Relaxed surfaces of Ag2ZnSiTe3S (Cm)

Miller indices refer to the conventional cell with roughly a = 8.2 Å, b = 8.4 Å, c = 7.6 Å, beta = 121.8°. A slab's termination, or an adsorbate's site, needn't be the most stable one. Unless it was free, the lattice is the bulk crystal's, which may come from another functional.

A (11-1) slab (12 Ag, 6 S, 6 Si, 18 Te and 6 Zn atoms), relaxed in r2SCAN with the first 22 atoms held:
48
Lattice="7.5974 0 0 3.0845 10.852 0 0 0 30.3403" pbc="T T F"
Te 2.687 4.39 11.721
Te 8.028 9.816 11.721
Zn 6.25 1.141 12.513
Zn 3.994 6.567 12.513
S 0.841 0.467 13.341
S 6.182 5.893 13.341
Ag 2.266 2.521 13.743
Ag 7.607 7.947 13.743
Te 4.944 2.358 14.484
Te 2.687 7.784 14.484
Si 6.128 4.526 15.019
Si 3.872 9.952 15.019
Te 8.528 3.959 15.716
Te 6.271 9.385 15.716
Ag 4.522 0.756 16.724
Ag 2.266 6.182 16.724
Te 7.2 0.064 17.034
Te 4.944 5.49 17.034
Zn 0.909 2.24 17.827
Zn 6.25 7.666 17.827
S 3.097 1.567 18.654
S 8.438 6.993 18.654
S 4.309 4.983 8.061
S 9.46 10.12 8.159
Te 2.828 1.743 8.451
Te 8.297 6.679 8.833
Ag 0.34 0.976 9.165
Ag 5.66 6.71 9.188
Zn 4.984 0.622 9.372
Si 3.939 3.744 9.615
Si 9.354 8.705 9.752
Te 6.304 2.845 10.479
Te 4.143 8.43 10.625
Ag 5.633 10.784 10.638
Ag 7.646 5.453 11.235
Ag 9.836 9.043 18.997
Ag 4.469 3.753 19.211
Te 4.982 8.919 19.698
Te 7.204 3.442 19.837
Si 3.185 0.228 20.305
Si 8.436 5.664 20.381
Te 8.599 10.439 21.007
Te 3.033 4.879 21.277
Ag 4.878 6.788 21.483
Ag 7.592 1.368 21.562
Zn 6.63 8.908 22.081
Te 7.377 6.473 22.598
Te 2.308 0.515 22.651

A (010) slab (6 Ag, 3 S, 3 Si, 9 Te and 3 Zn atoms), relaxed in r2SCAN with the first 10 atoms held:
24
Lattice="7.5143 0 0 -3.1186 6.9279 0 0 0 26.8538" pbc="T T F"
Te 2.668 0.728 11.239
Te 4.865 4.192 11.408
Ag 2.187 3.449 11.58
Te 6.388 0.948 13.427
Si -1.292 3.504 13.427
S 0.704 4.344 13.427
Zn 0.778 6.777 13.427
Ag 2.187 3.449 15.274
Te 4.865 4.192 15.446
Te 2.668 0.728 15.615
Te 2.913 0.805 7.076
Ag 0.554 0.447 8.113
Te 1.199 4.344 9.03
Si 0.81 6.914 9.146
S 5.971 0.894 9.205
Zn -0.996 3.129 9.716
Ag 0.009 0.039 11.033
Ag 0.009 0.039 15.821
Zn -0.996 3.129 17.138
S 5.971 0.894 17.649
Si 0.81 6.914 17.708
Te 1.199 4.344 17.824
Ag 0.554 0.447 18.74
Te 2.913 0.805 19.778

A (11-1) slab (6 Ag, 3 S, 3 Si, 9 Te and 3 Zn atoms), relaxed in r2SCAN with the first 10 atoms held:
24
Lattice="5.8765 0 0 2.9173 7.015 0 0 0 29.3318" pbc="T T F"
Te 5.644 6.888 11.505
Ag 1.187 1.96 12.513
Te 2.855 4.167 12.824
Zn 7.223 6.209 13.616
S 5.768 0.956 14.443
Ag 4.418 3.06 14.846
Te 5.598 5.47 15.587
Si 1.133 0.381 16.122
Te 2.578 2.379 16.818
Ag 6.915 4.466 17.827
Te 2.494 1.969 6.797
Ag 1.11 0.097 8.005
Zn 1.806 3.518 8.658
Ag 3.626 1.154 9.166
S 2.827 5.517 9.337
Te 5.604 2.885 10.217
Si 4.21 4.905 10.85
Te 2.783 6.641 18.19
Zn 4.117 1.592 18.876
S 5.299 3.608 19.593
Si 7.182 3.466 20.543
Ag 4.278 5.905 20.548
Te 2.607 1.373 21.039
Te 7.741 5.385 21.874

A (110) slab (12 Ag, 6 S, 6 Si, 18 Te and 6 Zn atoms), relaxed in r2SCAN with the first 22 atoms held:
48
Lattice="7.5143 0 0 -3.1186 10.9 0 0 0 30.4456" pbc="T T F"
Te 6.388 3.851 11.7
Te 1.072 9.301 11.7
Zn 3.897 3.152 12.549
Zn -1.42 8.602 12.549
Te 2.668 5.401 13.26
Te -2.649 10.851 13.26
Ag -0.011 5.061 13.944
Ag 2.187 10.511 13.944
S 3.822 1.606 14.427
S -1.494 7.056 14.427
Si 1.826 1.072 15.075
Si 4.024 6.522 15.075
Te 0.47 3.069 15.827
Te 2.668 8.519 15.827
Ag 5.305 2.463 16.292
Ag -0.011 7.913 16.292
Te 4.19 4.897 17.049
Te -1.126 10.347 17.049
Zn 1.699 4.199 17.897
Zn 3.897 9.649 17.897
Te 5.786 0.997 18.609
Te 0.47 6.447 18.609
Te -0.218 10.16 7.558
Te 5.147 4.674 7.709
Ag 2.69 4.58 8.993
Ag -2.498 9.91 8.963
S 6.018 0.438 9.088
Zn 5.228 2.583 9.136
S 0.745 6.081 9.053
Si 0.865 10.749 9.631
Si -1.164 5.603 9.742
Te 2.792 2.068 10.422
Te 4.892 7.574 10.46
Ag 0.051 1.397 10.924
Ag 2.216 6.866 10.919
Ag 5.323 5.862 19.444
Ag 3.031 0.282 19.539
S 1.755 2.588 19.617
S 3.859 8.043 19.61
Si -0.242 2.301 20.39
Si 1.943 7.386 20.469
Ag -2.213 9.557 20.928
Ag 3.286 4.018 20.973
Zn 5.299 0.107 21.147
Te 5.941 4.107 21.455
Te 0.441 9.211 21.571
Te -0.082 0.736 22.385
Te 2.303 6.069 22.466

A (001) slab (6 Ag, 3 S, 3 Si, 9 Te and 3 Zn atoms), relaxed in r2SCAN with the first 14 atoms held:
24
Lattice="5.8765 0 0 -0.1488 5.8746 0 0 0 33.4347" pbc="T T F"
S 2.958 3.033 11.813
Te 5.644 5.789 12.088
Ag 4.253 1.716 13.545
Ag 1.608 4.295 13.545
Te 2.936 0.119 15.409
Te 0.045 2.938 15.409
Si 1.389 1.424 16.923
Zn 4.413 4.526 16.918
S 0.147 0.151 18.158
Te 2.833 2.906 18.433
Ag 4.674 1.413 19.89
Ag 1.294 4.708 19.89
Te 3.111 0.056 21.754
Te -0.023 3.111 21.754
Ag 1.183 4.611 8.23
Te 5.479 2.763 9.02
Te 3.293 0.15 9.053
Zn 1.494 1.523 10.525
Si 4.212 4.301 10.596
Zn 1.57 1.611 23.31
Si 4.296 4.398 23.273
S 3.268 2.951 24.504
Te 5.614 0.202 24.868
Ag 1.557 4.438 25.131

A (221) slab (10 Ag, 5 S, 5 Si, 15 Te and 5 Zn atoms), relaxed in r2SCAN with the first 8 atoms held:
40
Lattice="5.8765 0 0 0.4045 17.2195 0 0 0 23.4054" pbc="T T F"
Ag 4.972 16.338 11.529
S 3.106 5.319 11.594
Te 3.131 14.254 11.645
Si 4.348 3.548 11.697
Te 3.004 1.409 11.789
Ag 4.402 7.486 11.793
Zn 4.71 12.043 11.815
Te 3.085 9.939 11.876
Te 3.086 0.894 6.796
S 3.411 9.415 7.17
Te 2.799 5.716 7.339
Te 2.978 14.15 7.409
Ag 3.858 3.234 7.829
Ag 4.01 11.697 7.972
Si 4.076 7.69 8.066
Zn 4.581 16.221 8.065
Ag 1.874 1.019 9.225
Ag 2.028 9.832 9.285
Si 1.658 14.211 9.525
S 0.561 16.071 9.51
Te 6.03 7.687 9.555
Te 0.321 12.048 9.599
Te 5.867 3.235 9.679
Zn 1.604 5.284 9.718
S 0.294 12.015 13.71
Te 5.85 3.776 13.767
Si 1.436 10.171 13.833
Zn 1.357 1.546 13.856
Te 0.241 7.929 13.942
Ag 2.192 5.74 14.065
Te 6.205 16.476 14.05
Ag 1.9 14.03 14.167
Ag 4.235 12.406 15.286
Si 4.192 16.735 15.432
Zn 3.997 7.892 15.537
Ag 3.776 3.663 15.551
S 2.794 1.289 15.817
Te 2.726 10.216 15.986
Te 3.352 14.71 16.491
Te 2.934 5.923 16.711
